Relaxed structures: Fm-3m LiI(100) on R-3 Y6WO12(11-20)

6 cells of LiI(100) on 2 of Y6WO12(11-20), with [03-1] along [0001]; the film is strained by +1.7% and −3.9% in the plane and +1.0% along its normal. The learned potential PET-MAD placed the film on the substrate, for up to three pairs of terminations. DFT then relaxed up to 6 Å on each side of the interface, with the rest of the substrate held and the rest of the film rigid, and the same atoms of each slab alone.

The interface (42 I, 42 Li, 96 O, 8 W and 48 Y atoms), relaxed in r2SCAN+rVV10:
236
Lattice="4.4848 8.139 0 -8.3522 8.139 0 0 0 53.76" pbc="T T F"
O -5.177 7.071 7.115
O 1.242 7.071 7.115
Y -4.294 9.079 7.121
Y 2.125 9.079 7.121
O -1.357 2.821 7.84
O -3.29 10.96 7.84
O -6.141 9.613 7.862
O 0.278 9.613 7.862
Y -7.148 7.634 8.004
Y -0.729 7.634 8.004
O -1.555 5.542 8.132
O -3.488 13.681 8.132
O -2.904 8.029 8.298
O 3.515 8.029 8.298
Y -3.838 5.819 8.406
Y 2.58 5.819 8.406
O 0.835 4.333 8.767
O -1.099 12.472 8.767
W -0.942 4.03 9.144
W -2.876 12.169 9.144
O -2.906 3.974 9.718
O -4.84 12.113 9.718
Y -6.392 10.443 9.946
Y 0.026 10.443 9.946
O -7.218 8.244 10.028
O -0.799 8.244 10.028
O -0.367 2.58 10.346
O -2.301 10.719 10.346
O -4.156 6.584 10.352
O 2.262 6.584 10.352
Y -2.91 8.498 10.666
Y 3.509 8.498 10.666
O -0.832 5.128 10.845
O -2.766 13.267 10.845
O -4.921 9.089 11.179
O 1.497 9.089 11.179
Y -6.097 7.112 11.497
Y 0.321 7.112 11.497
Y -3.167 5.057 11.744
Y -5.101 13.196 11.744
O -6.313 11.257 12.019
O 0.105 11.257 12.019
O -2.151 7.066 12.45
O -4.085 15.205 12.45
Y 0.025 3.763 12.598
Y -1.909 11.902 12.598
O -5.142 5.663 12.803
O 1.277 5.663 12.803
O -0.562 1.503 12.963
O -2.496 9.642 12.963
Y -4.873 9.998 13.215
Y 1.546 9.998 13.215
O -2.079 3.975 13.268
O -4.012 12.114 13.268
O -6.494 8.309 13.531
O -0.076 8.309 13.531
W 0 0 14.045
W -1.934 8.139 14.045
O -3.792 7.97 14.559
O 2.627 7.97 14.559
O 0.145 4.164 14.822
O -1.789 12.303 14.822
Y -5.413 6.28 14.875
Y 1.006 6.28 14.875
O -1.371 6.636 15.126
O -3.305 14.775 15.126
O -5.144 10.616 15.287
O 1.274 10.616 15.287
Y -1.959 4.377 15.492
Y -3.893 12.515 15.492
O 0.218 1.073 15.64
O -1.716 9.213 15.64
O -3.963 5.013 16.064
O 2.456 5.013 16.064
Y 1.284 3.069 16.322
Y -0.649 11.208 16.322
Y -4.185 9.14 16.636
Y 2.234 9.14 16.636
O -5.356 7.196 16.894
O 1.062 7.196 16.894
O -1.184 2.996 17.318
O -3.118 11.135 17.318
Y -7.36 7.832 17.466
Y -0.942 7.832 17.466
O -6.109 9.732 17.671
O 0.31 9.732 17.671
O -1.529 5.573 17.832
O -3.463 13.712 17.832
Y -3.906 5.929 18.083
Y 2.512 5.929 18.083
O -3.045 8.044 18.136
O 3.373 8.044 18.136
O 0.891 4.239 18.399
O -1.043 12.378 18.399
W -0.967 4.07 18.913
W -2.9 12.209 18.913
O -2.825 3.9 19.427
O -4.758 12.039 19.427
O -7.241 8.234 19.691
O -0.822 8.234 19.691
Y -6.38 10.349 19.743
Y 0.039 10.349 19.743
O -0.405 2.566 19.995
O -2.338 10.705 19.995
O -4.177 6.546 20.155
O 2.241 6.546 20.155
Y -2.926 8.446 20.36
Y 3.493 8.446 20.36
O -0.749 5.143 20.509
O -2.683 13.282 20.509
O 1.479 9.095 20.937
O -4.948 9.085 20.956
Y -6.125 7.138 21.185
Y 0.277 7.157 21.195
Y -3.207 5.098 21.472
Y -5.166 13.227 21.487
O -6.341 11.248 21.804
O 0.098 11.265 21.782
O -2.08 7.084 22.099
O -4.036 15.224 22.136
Y 0.008 3.743 22.309
Y -1.916 11.857 22.271
O -0.639 1.481 22.599
O -5.148 5.648 22.594
O 1.243 5.636 22.588
O -2.549 9.628 22.588
O -2.088 3.98 22.966
Y -4.862 9.908 23.021
Y 1.521 9.942 23.003
O -4.027 12.075 22.951
O -6.439 8.204 23.247
O 0.004 8.228 23.239
W -0.006 0.089 23.768
W -1.992 8.171 23.79
O -3.776 7.888 24.176
O 2.722 7.881 24.34
Y -5.521 6.398 24.542
Y 0.879 6.42 24.522
O -1.844 12.321 24.566
O 0.025 4.243 24.696
O -1.412 6.652 24.802
O -3.345 14.799 24.903
Y -2.158 4.539 25.037
O 1.257 10.758 25.048
Y -3.994 12.575 25.011
O 0.413 1.319 25.055
O -1.582 9.39 25.084
O -5.125 10.708 25.135
O 2.431 5.288 25.705
Y -0.586 11.211 25.841
Y 1.399 3.177 25.903
O -4.171 5.221 25.912
Li 3.374 6.964 25.968
Li -4.162 5.741 27.626
I 1.249 8.116 27.888
I -2.039 3.808 28.32
I -6.893 8.074 28.25
I -2.269 11.917 28.406
I -2.723 7.825 28.655
Li -0.892 1.293 28.839
Li -4.707 9.86 28.802
I 1.92 4.002 28.868
Li -0.26 5.94 28.891
Li -0.766 9.615 29.056
Li -6.82 7.788 31.153
I -0.58 1.761 31.624
Li -2.691 7.771 31.6
Li 1.724 3.842 31.698
Li -2.623 3.857 31.677
I -4.75 5.797 31.657
I -0.43 5.889 31.703
I -4.59 9.912 31.701
I -0.278 9.922 31.683
I -4.485 14.038 31.723
Li -2.461 12.024 31.764
Li 1.809 7.854 31.9
Li -0.54 1.778 34.702
I -2.628 3.813 34.702
I 1.651 3.813 34.702
Li -4.716 5.848 34.702
Li -0.437 5.848 34.702
I -6.804 7.883 34.702
I -2.525 7.883 34.702
I 1.754 7.883 34.702
Li -4.613 9.918 34.702
Li -0.334 9.918 34.702
I -2.422 11.952 34.702
Li -4.511 13.987 34.702
I -0.54 1.778 37.716
Li -2.628 3.813 37.716
Li 1.651 3.813 37.716
I -4.716 5.848 37.716
I -0.437 5.848 37.716
Li -6.804 7.883 37.716
Li -2.525 7.883 37.716
Li 1.754 7.883 37.716
I -4.613 9.918 37.716
I -0.334 9.918 37.716
Li -2.422 11.952 37.716
I -4.511 13.987 37.716
Li -0.54 1.778 40.73
I -2.628 3.813 40.73
I 1.651 3.813 40.73
Li -4.716 5.848 40.73
Li -0.437 5.848 40.73
I -6.804 7.883 40.73
I -2.525 7.883 40.73
I 1.754 7.883 40.73
Li -4.613 9.918 40.73
Li -0.334 9.918 40.73
I -2.422 11.952 40.73
Li -4.511 13.987 40.73
I -0.534 1.775 43.666
I -4.71 5.845 43.666
I -0.431 5.845 43.666
I -4.607 9.914 43.666
I -0.328 9.914 43.666
I -4.504 13.983 43.666
Li -2.612 3.821 43.807
Li 1.667 3.821 43.807
Li -6.788 7.89 43.807
Li -2.509 7.89 43.807
Li 1.77 7.89 43.807
Li -2.406 11.96 43.807
Li -0.537 1.781 46.467
Li -4.713 5.85 46.467
Li -0.434 5.85 46.467
Li -4.61 9.92 46.467
Li -0.331 9.92 46.467
Li -4.507 13.989 46.467
I -2.626 3.811 46.749
I 1.653 3.811 46.749
I -6.802 7.881 46.749
I -2.523 7.881 46.749
I 1.756 7.881 46.749
I -2.42 11.95 46.749

The strained slab of Fm-3m LiI(100) alone (42 I and 42 Li atoms), relaxed in r2SCAN+rVV10:
84
Lattice="4.4848 8.139 0 -8.3522 8.139 0 0 0 32" pbc="T T F"
I -2.685 3.848 6.959
I 1.595 3.847 6.962
I -6.854 7.916 6.958
I -2.572 7.923 6.958
I 1.699 7.919 6.951
I -2.48 11.991 6.953
Li -0.407 9.925 7.242
Li -0.597 1.835 7.263
Li -4.792 5.873 7.251
Li -0.506 5.869 7.255
Li -4.665 9.951 7.252
Li -4.572 14.037 7.25
Li -2.689 3.857 9.89
Li 1.595 3.854 9.889
Li -6.86 7.921 9.882
Li -2.579 7.927 9.885
Li 1.698 7.926 9.881
Li -2.485 11.988 9.882
I -0.595 1.813 10.051
I -4.771 5.888 10.056
I -0.494 5.884 10.056
I -4.669 9.955 10.055
I -0.389 9.959 10.054
I -4.566 14.025 10.056
Li -0.599 1.817 13.001
I -2.687 3.852 13.001
I 1.592 3.852 13.001
Li -4.775 5.887 13.001
Li -0.496 5.887 13.001
I -6.863 7.922 13.001
I -2.584 7.922 13.001
I 1.695 7.922 13.001
Li -4.672 9.957 13.001
Li -0.393 9.957 13.001
I -2.481 11.991 13.001
Li -4.569 14.026 13.001
I -0.599 1.817 16.016
Li -2.687 3.852 16.016
Li 1.592 3.852 16.016
I -4.775 5.887 16.016
I -0.496 5.887 16.016
Li -6.863 7.922 16.016
Li -2.584 7.922 16.016
Li 1.695 7.922 16.016
I -4.672 9.957 16.016
I -0.393 9.957 16.016
Li -2.481 11.991 16.016
I -4.569 14.026 16.016
Li -0.599 1.817 19.03
I -2.687 3.852 19.03
I 1.592 3.852 19.03
Li -4.775 5.887 19.03
Li -0.496 5.887 19.03
I -6.863 7.922 19.03
I -2.584 7.922 19.03
I 1.695 7.922 19.03
Li -4.672 9.957 19.03
Li -0.393 9.957 19.03
I -2.481 11.991 19.03
Li -4.569 14.026 19.03
I -0.592 1.814 21.966
I -4.769 5.883 21.966
I -0.489 5.883 21.966
I -4.666 9.953 21.966
I -0.387 9.953 21.966
I -4.563 14.023 21.966
Li -2.67 3.86 22.107
Li 1.609 3.86 22.107
Li -6.846 7.929 22.107
Li -2.567 7.929 22.107
Li 1.712 7.929 22.107
Li -2.464 11.998 22.107
Li -0.595 1.82 24.767
Li -4.771 5.889 24.767
Li -0.492 5.889 24.767
Li -4.668 9.959 24.767
Li -0.389 9.959 24.767
Li -4.566 14.028 24.767
I -2.684 3.85 25.049
I 1.595 3.85 25.049
I -6.86 7.92 25.049
I -2.581 7.92 25.049
I 1.698 7.92 25.049
I -2.478 11.989 25.049
